Relaxed structures from a DFT study of a Si dangling bond (backed by three Si, a centre of the Pb family) near the interface of HfO2/SiO2 on Si(110)

They can include metastable forms and reference structures, such as a clean host or a free molecule. Learned potentials proposed many of the starting structures, and made any amorphous part.

A periodic cell (H7Hf68O260Si244, net moment 1 μB), relaxed in HSE06:
579
Lattice="10.8885 11.549 0 -10.8885 11.549 0 -0.6497 0.8591 35.8661" pbc="T T T"
Si 2.408 5.85 0.188
Si 2.408 17.399 0.187
Si -2.858 5.992 0.306
Si 1.183 7.903 0.331
Si -4.165 7.968 0.279
Si 6.722 7.97 0.279
Si -8.334 9.855 0.257
Si 2.554 9.856 0.256
Si -2.976 10.033 0.348
Si 7.913 10.034 0.349
Si -2.859 17.543 0.302
Si 1.183 19.453 0.332
Si -4.114 15.506 0.372
Si 6.775 15.506 0.373
Si -4.379 11.926 0.534
Si 6.51 11.926 0.535
Si -2.771 13.593 0.534
Si 8.119 13.593 0.537
Si -8.289 13.68 0.487
Si 2.6 13.68 0.482
Si 1.122 3.936 0.559
Si -9.643 11.768 0.574
Si 1.245 11.768 0.571
Si 1.122 15.485 0.555
Si 3.937 5.956 2.095
Si 3.937 17.505 2.093
Si -5.572 7.9 2.197
Si 5.315 7.901 2.197
Si -6.99 9.79 2.232
Si 3.897 9.791 2.231
Si -1.538 5.972 2.293
Si -0.156 7.911 2.296
Si -1.548 9.847 2.276
Si -5.527 15.61 2.29
Si 5.361 15.61 2.289
Si -1.54 17.522 2.289
Si -0.157 19.46 2.296
Si -1.548 21.397 2.278
Si -1.436 2.091 2.436
Si -5.698 11.746 2.41
Si 5.19 11.747 2.41
Si -1.437 13.64 2.433
Si -6.946 13.719 2.396
Si 3.942 13.719 2.39
Si -0.109 0.163 2.465
Si -0.181 4.049 2.464
Si -0.11 11.712 2.461
Si -0.183 15.599 2.459
Si 2.603 5.979 4.124
Si 2.602 17.529 4.121
Si -2.869 5.987 4.223
Si -4.259 7.884 4.171
Si 1.201 7.883 4.218
Si 6.629 7.887 4.172
Si -8.308 9.785 4.208
Si -2.883 9.8 4.215
Si 2.579 9.786 4.205
Si 8.005 9.802 4.218
Si -4.237 11.726 4.248
Si 6.651 11.727 4.249
Si -4.217 15.613 4.238
Si 6.672 15.613 4.237
Si -2.871 17.538 4.22
Si 1.2 19.433 4.218
Si 1.221 4.081 4.321
Si -9.628 11.725 4.317
Si 1.258 11.726 4.314
Si -8.334 13.698 4.285
Si -2.895 13.66 4.265
Si 2.551 13.699 4.277
Si 7.995 13.66 4.269
Si 1.218 15.631 4.316
Si -1.515 5.976 6.149
Si 3.928 5.97 6.101
Si -5.594 7.879 6.106
Si 5.291 7.884 6.105
Si -6.938 9.802 6.134
Si -1.518 9.8 6.146
Si 3.947 9.805 6.132
Si -5.592 15.602 6.144
Si 5.297 15.603 6.141
Si -1.519 17.529 6.146
Si 3.927 17.518 6.098
Si -1.517 21.351 6.149
Si -1.509 2.12 6.186
Si -0.152 4.056 6.232
Si -0.138 7.883 6.155
Si -5.597 11.738 6.153
Si -0.159 11.733 6.165
Si 5.291 11.74 6.152
Si 10.734 11.733 6.17
Si -6.941 13.674 6.173
Si -1.512 13.67 6.182
Si 3.946 13.677 6.161
Si -0.157 15.608 6.224
Si -0.138 19.435 6.157
Si -4.262 7.874 8.035
Si 6.621 7.883 8.036
Si -9.645 11.735 8.036
Si 1.237 11.735 8.03
Si -2.894 17.524 8.045
Si -2.881 5.967 8.054
Si 2.591 5.954 8.07
Si 1.243 7.892 8.062
Si -8.288 9.815 8.072
Si -2.902 9.797 8.062
Si 2.593 9.814 8.066
Si 7.988 9.802 8.068
Si -4.245 11.74 8.069
Si 6.644 11.744 8.069
Si -8.295 13.669 8.096
Si -2.881 13.669 8.105
Si 2.582 13.673 8.075
Si 8.014 13.67 8.112
Si -4.243 15.592 8.07
Si 1.219 15.592 8.141
Si 6.65 15.59 8.066
Si 2.588 17.505 8.066
Si 1.243 19.446 8.064
Si 1.227 4.037 8.151
Si -1.448 5.974 9.915
Si -0.182 11.717 9.864
Si -1.464 17.538 9.9
Si -0.167 23.272 9.876
Si -1.467 2.112 10.019
Si 3.922 5.924 10.037
Si -5.631 7.875 9.951
Si -0.124 7.902 9.966
Si 5.252 7.879 9.954
Si -6.964 9.817 10.038
Si -1.52 9.801 9.965
Si 3.914 9.818 10.033
Si -5.603 11.74 9.99
Si 5.273 11.744 9.977
Si -6.974 13.67 10.049
Si -1.474 13.661 10.007
Si 3.9 13.677 10.022
Si -5.574 15.57 10.014
Si 5.314 15.568 10.003
Si 3.923 17.472 10.03
Si -0.128 19.457 9.966
Si -1.519 21.36 9.976
Si -0.127 4.047 10.091
Si -0.154 15.611 10.067
Si -2.79 5.986 11.792
Si -4.172 7.867 11.772
Si 6.709 7.874 11.777
Si -9.742 11.725 11.762
Si 1.123 11.725 11.752
Si 6.677 11.761 11.846
Si 2.372 13.707 11.846
Si -4.019 15.57 11.802
Si 6.863 15.562 11.797
Si -2.792 17.547 11.787
Si 1.242 7.856 11.882
Si -2.834 9.807 11.925
Si 8.04 9.818 11.929
Si -4.193 11.748 11.861
Si -8.444 13.677 11.92
Si 1.246 19.401 11.875
Si 2.551 5.928 11.994
Si -8.365 9.826 11.966
Si 2.517 9.833 11.966
Si -2.775 13.601 11.966
Si 8.112 13.599 11.973
Si 2.548 17.475 11.981
Si 1.034 15.608 12.121
Si 1.074 4.031 12.151
Si 5.38 15.632 13.52
Si -5.687 11.89 13.61
Si 5.157 11.968 13.593
Si 3.842 13.877 13.589
Si -5.473 15.641 13.551
Si -5.501 7.98 13.663
Si 5.388 7.994 13.675
Si -6.796 9.881 13.736
Si 4.098 9.909 13.733
Si -0.143 11.719 13.694
Si -6.947 13.84 13.681
Si -0.135 23.257 13.691
Si -1.604 5.98 13.796
Si 4.086 5.986 13.796
Si -0.088 7.779 13.786
Si -1.402 9.695 13.84
Si -1.606 17.541 13.791
Si 4.078 17.533 13.787
Si -0.078 19.326 13.779
Si -1.398 21.232 13.829
Si -1.668 1.893 14.101
Si -0.436 3.979 14.142
Si -1.682 13.455 14.096
Si -0.449 15.538 14.134
O -9.667 11.87 14.667
O 1.218 11.878 14.665
H 5.869 12.218 14.847
H -2.599 6.179 14.886
O -4.539 8.329 14.949
H -2.598 17.745 14.883
O 6.352 8.333 14.96
O 3.298 14.318 15.115
O 0.836 7.778 15.178
O -7.52 14.315 15.18
O -5.207 15.546 15.223
O 5.637 15.492 15.189
O 0.82 19.344 15.188
O 3.526 5.468 15.29
O -2.176 9.397 15.271
O 3.514 17.01 15.277
O -2.141 20.88 15.265
O -7.067 9.652 15.357
O 3.853 9.709 15.361
O 8.247 13.021 15.391
O -2.691 13.061 15.37
O 0.233 15.78 15.644
O 0.24 4.22 15.655
Si 4.113 15.568 15.831
Si 7.274 9.229 15.928
Si -3.666 9.294 15.896
Si -6.732 15.599 15.867
O -4.137 10.864 15.975
O 6.853 10.79 16.11
Si -9.643 11.532 16.232
Si 1.239 11.526 16.228
O 0.429 10.134 16.342
O 0.419 21.7 16.366
Si 0.923 8.609 16.549
Si 7.621 12.135 16.621
Si -3.333 12.159 16.58
Si 0.901 20.169 16.564
Si -7.466 9.891 16.882
Si 3.434 9.908 16.885
O -8.194 11.338 16.901
O 2.68 11.344 16.918
O -10.378 12.691 17.018
O 0.472 12.663 17.017
Si -0.147 4.495 17.188
O 2.413 8.673 17.174
Si -0.149 16.049 17.179
O 2.388 20.223 17.199
O -1.503 5.376 17.342
O 7.189 8.496 17.348
O -3.751 8.611 17.343
O -1.504 16.93 17.347
O 4.044 15.459 17.419
O -4.395 12.985 17.508
O 6.54 12.969 17.518
O -6.804 15.507 17.455
O -2.183 11.62 17.593
O 8.792 11.658 17.635
O -0.055 8.025 17.663
O -0.081 19.585 17.676
O -0.481 3.161 18.028
O 1.038 5.255 17.989
O -0.482 14.709 18.009
O 1.036 16.804 17.982
O -6.387 9.919 18.087
O 4.511 9.922 18.092
Si 0.474 1.931 18.399
Si 0.46 13.471 18.389
O -3.855 5.922 18.598
O -3.847 17.442 18.641
Si -2.269 5.771 18.685
Si -2.259 17.305 18.703
O -8.962 13.874 19.008
O 1.917 13.853 18.995
O -1.926 7.35 19.12
Hf -4.053 7.96 19.149
Si -4.395 13.365 19.093
Si 6.515 13.362 19.098
Si -0.424 8.015 19.212
O -1.916 18.878 19.163
Hf -4.038 19.495 19.177
Si -0.42 19.556 19.232
O -3.603 14.727 19.329
O 7.293 14.734 19.327
Hf 3.642 15.266 19.333
Hf -7.252 15.283 19.353
Hf -1.8 11.144 19.459
Hf 9.12 11.142 19.49
O -0.108 1.019 19.64
Si 1.225 5.554 19.591
Si -6.676 9.496 19.646
Si 4.222 9.494 19.65
O -0.137 12.567 19.626
Si 1.232 17.093 19.585
O -6.128 7.921 19.658
O 4.771 7.92 19.668
O -5.895 13.617 19.75
O 5.006 13.611 19.738
O 2.808 5.582 19.83
O 2.817 17.119 19.812
O -0.529 9.454 19.939
O -3.182 9.631 19.88
O 7.714 9.635 19.876
O -3.641 12.173 19.945
O 0.561 6.994 19.972
O 7.267 12.179 19.963
O 0.577 18.535 19.975
O -0.519 20.994 19.966
O -1.923 5.014 20.074
O -8.163 9.816 20.131
O 2.733 9.809 20.131
O -1.906 16.532 20.081
O 0.546 4.387 20.47
O 0.56 15.922 20.463
O -5.885 16.345 20.511
O 5.003 16.34 20.487
Hf -3.912 4.563 20.716
O -5.66 10.142 20.718
O 5.236 10.143 20.721
Hf -3.906 16.11 20.718
O -4.205 6.732 20.994
O -4.194 18.28 21.01
Hf -9.283 13.016 21.07
Hf 1.6 13.009 21.057
O -7.9 14.506 21.136
O 2.99 14.495 21.113
Hf 4.486 6.658 21.423
Hf 4.478 18.202 21.405
O -1.867 11.295 21.506
O 9.031 11.3 21.528
Hf -3.981 10.773 21.59
Hf 6.912 10.776 21.594
O -7.721 12.038 21.797
O 3.163 12.035 21.79
Hf -0.813 4.693 21.918
Hf -0.802 16.205 21.917
O 3.089 7.981 22.029
O -10.173 11.207 21.986
O 0.711 11.205 21.974
Hf -6.305 13.659 21.976
Hf 4.581 13.655 21.967
O 3.079 19.523 22.016
O -1.363 7.454 22.079
Hf -8.411 10.004 22.141
Hf 2.477 10.003 22.14
O -4.505 14.618 22.057
O 6.377 14.621 22.052
O -1.349 19.018 22.101
Hf -0.91 9.441 22.208
Hf -0.901 20.999 22.235
O -2.836 5.042 22.511
O -2.817 16.587 22.51
O -3.108 9.22 22.586
O -5.238 12.014 22.623
O 5.65 12.015 22.622
O -3.105 20.773 22.594
O -1.448 2.909 22.698
O -1.454 14.431 22.697
O 1.005 2.162 22.821
O 3.39 5.591 22.793
Hf -3.172 7.135 22.798
O 1.002 13.712 22.807
O 3.391 17.134 22.781
Hf -3.157 18.682 22.807
O 0.934 8.786 22.925
O 0.942 20.341 22.945
O 0.507 5.569 22.981
O 0.506 17.106 22.976
O -5.295 7.404 23.091
O 5.602 7.404 23.102
Hf -0.759 12.43 23.227
Hf 10.127 12.446 23.237
Hf 1.774 6.988 23.45
Hf 1.771 18.531 23.442
O -7.137 14.45 23.718
O 3.747 14.447 23.706
Hf -3.323 14.452 23.75
Hf 7.564 14.47 23.744
O -7.114 10.021 23.759
O 3.775 10.026 23.76
O -1.106 10.494 23.872
O -2.665 12.524 23.876
O 8.222 12.547 23.871
O -1.103 22.061 23.894
O 5.968 16.237 24.447
O -4.919 16.233 24.45
Hf -6.884 16.395 24.528
Hf 4.003 16.395 24.52
Hf -6.02 8.492 24.617
Hf 4.869 8.496 24.62
O -4.619 10.124 24.625
O 6.271 10.129 24.631
Hf -5.932 11.677 24.571
Hf 4.96 11.684 24.572
O -2.566 6.726 24.742
Hf 1.902 13.849 24.725
Hf -8.986 13.853 24.733
O -2.564 18.262 24.747
O 3.326 7.118 24.834
O -4.843 13.417 24.803
O 6.044 13.426 24.802
O 3.324 18.659 24.823
O -10.702 12.716 25.008
O 0.193 12.7 24.997
O 3.123 12.334 25.25
O 2.081 4.284 25.264
O -7.768 12.331 25.252
O 2.083 15.829 25.259
O 0.683 6.808 25.358
Hf -2.62 10.538 25.399
Hf 8.265 10.533 25.41
O 0.683 18.35 25.354
O -2.948 3.527 25.644
O -2.949 15.066 25.645
Hf -3.75 5.45 26.008
O -5.036 7.088 25.994
O -1.209 9.202 25.981
Hf -3.751 16.993 26.011
O -5.032 18.635 25.997
O -1.222 20.737 25.98
Hf -1.098 7.329 26.109
Hf -1.098 18.866 26.112
O -1.991 12.018 26.461
O 8.894 12.019 26.464
O -6.395 9.229 26.589
O 4.495 9.228 26.593
O -5.653 11.805 26.631
O 5.236 11.807 26.633
O 3.888 16.964 26.648
O 3.889 5.413 26.652
Hf -4.454 13.894 26.745
Hf 6.436 13.9 26.742
Hf 1.748 5.68 26.802
Hf 1.75 17.227 26.797
O -9.291 13.606 26.883
O 1.594 13.604 26.876
Hf -10.991 12.078 27.046
Hf -0.1 12.073 27.043
O -3.537 9.866 27.072
O 7.352 9.866 27.084
O -6.485 14.112 27.211
O 4.405 14.115 27.209
O -2.31 6.138 27.319
O -2.311 17.679 27.323
O -9.162 10.839 27.372
O 1.73 10.838 27.371
Hf -7.646 12.353 27.408
Hf 3.243 12.356 27.406
O -4.663 15.821 27.41
O 6.224 15.829 27.406
Hf -6.44 7.339 27.457
Hf 4.451 7.337 27.459
O 0.141 4.682 27.572
O 2.438 7.543 27.607
O 0.141 16.231 27.569
O 2.436 19.093 27.602
Hf -5.186 10.21 27.908
Hf 5.699 10.21 27.913
O -0.136 7.426 27.976
O -0.136 18.973 27.977
Hf 1.115 9.043 28.271
Hf 1.112 20.592 28.27
Hf -6.494 15.738 28.429
Hf 4.394 15.74 28.426
O -0.428 1.768 28.476
O 2.455 4.559 28.471
O -0.496 10.46 28.486
O -4.054 13.162 28.505
O 6.835 13.175 28.505
O -0.427 13.313 28.472
O 2.455 16.107 28.467
O -0.499 22.01 28.484
Hf 1.034 3.053 28.701
Hf 1.032 14.602 28.694
O -5.555 8.507 28.931
O 5.332 8.506 28.935
Hf -1.125 5.683 28.977
O -6.609 11.438 29.009
O 4.277 11.441 29.01
Hf -1.124 17.23 28.98
O -5.99 17.616 29.03
O 4.895 17.618 29.029
O -8.262 13.385 29.264
O 2.626 13.388 29.26
O -2.635 4.628 29.728
O -2.829 11.295 29.687
O 8.055 11.3 29.682
O -2.635 16.177 29.732
Si -1.359 10.656 29.853
Si -1.366 22.204 29.85
Si -3.573 12.704 29.964
Si 7.314 12.71 29.963
O 0.19 4.35 30.133
O 1.743 8.959 30.075
O 0.189 15.894 30.132
O 1.741 20.508 30.073
O -6.214 14.846 30.328
O 4.673 14.85 30.326
O -1.631 9.195 30.385
O -1.646 20.742 30.374
O -1.168 6.753 30.64
Hf -5.531 7.233 30.633
Hf 5.358 7.23 30.635
Hf -6.787 12.689 30.585
Hf 4.099 12.694 30.585
O -2.558 13.749 30.631
O 8.331 13.75 30.634
O -1.165 18.303 30.641
O -0.448 11.509 30.871
O -4.863 12.458 30.895
O 6.023 12.463 30.893
O -0.455 23.052 30.873
O -3.669 7.591 31.023
O -3.669 19.131 31.03
Si -2.718 3.75 31.071
Si -2.718 15.297 31.073
Si -2.106 7.916 31.217
Si -2.107 19.464 31.217
O -6.901 8.4 31.379
O 3.989 8.397 31.383
Si 2.397 8.491 31.496
Si 2.395 20.042 31.494
O 0.427 2.327 31.643
Si 0.05 3.908 31.704
O 0.431 13.876 31.651
Si 0.051 15.456 31.704
Si -5.696 15.6 31.722
Si 5.192 15.604 31.721
O -6.05 17.148 31.705
O 4.84 17.152 31.705
O 1.793 7.05 31.92
O -4.1 15.455 31.882
O 6.788 15.459 31.879
O 1.794 18.6 31.918
O -1.5 4.092 32.108
O -7.587 11.783 32.128
O 3.299 11.785 32.127
Si -11.102 12.458 32.135
Si -0.211 12.458 32.137
O -1.499 15.638 32.108
O 1.104 4.666 32.661
O 1.996 9.523 32.658
O 1.104 16.218 32.659
O 1.994 21.073 32.657
O -1.911 8.309 32.774
O -6.455 14.669 32.835
O 4.435 14.671 32.833
O -1.904 19.866 32.77
O -1.595 12.662 32.942
O 9.294 12.663 32.944
Si -8.601 11.033 33.139
Si 2.288 11.033 33.14
O -10.015 11.801 33.113
O 0.873 11.798 33.116
Si 1.292 6.199 33.186
Si 1.292 17.751 33.184
O -0.175 6.618 33.681
O -0.175 18.17 33.681
Si -1.306 7.669 34.102
Si -1.306 19.222 34.099
O 2.276 6.409 34.478
Si -1.915 12.698 34.517
Si 8.976 12.698 34.519
Si -6.518 14.616 34.462
Si 4.371 14.617 34.461
O 2.276 17.961 34.476
O -8.139 10.933 34.702
O 2.752 10.933 34.702
O -2.456 6.876 34.91
O -2.703 11.331 34.909
O 8.186 11.332 34.911
O -2.728 14.038 34.941
O 8.163 14.038 34.944
O 2.831 14.622 34.947
O -2.46 18.43 34.904
H -5.714 8.792 34.953
O -0.624 8.822 35.01
H 5.173 8.796 34.953
O -5.836 13.248 35.013
O 5.054 13.249 35.013
O -8.058 14.621 34.952
O -5.756 15.961 34.97
O 5.134 15.962 34.97
O -0.625 20.373 35.011
O -0.497 1.242 35.248
O -0.499 12.793 35.247
H -0.474 4.619 35.29
H -0.473 16.168 35.284
